Relaxed crystal structures

Ti2VPd (P4/mmm), relaxed in PBEsol:
{"group": "P4/mmm", "cell": {"a": 3.068, "c": 6.275}, "sites": [["Ti", "2g", 0, 0, 0.2379], ["V", "1c", 0.5, 0.5, 0], ["Pd", "1d", 0.5, 0.5, 0.5]]}
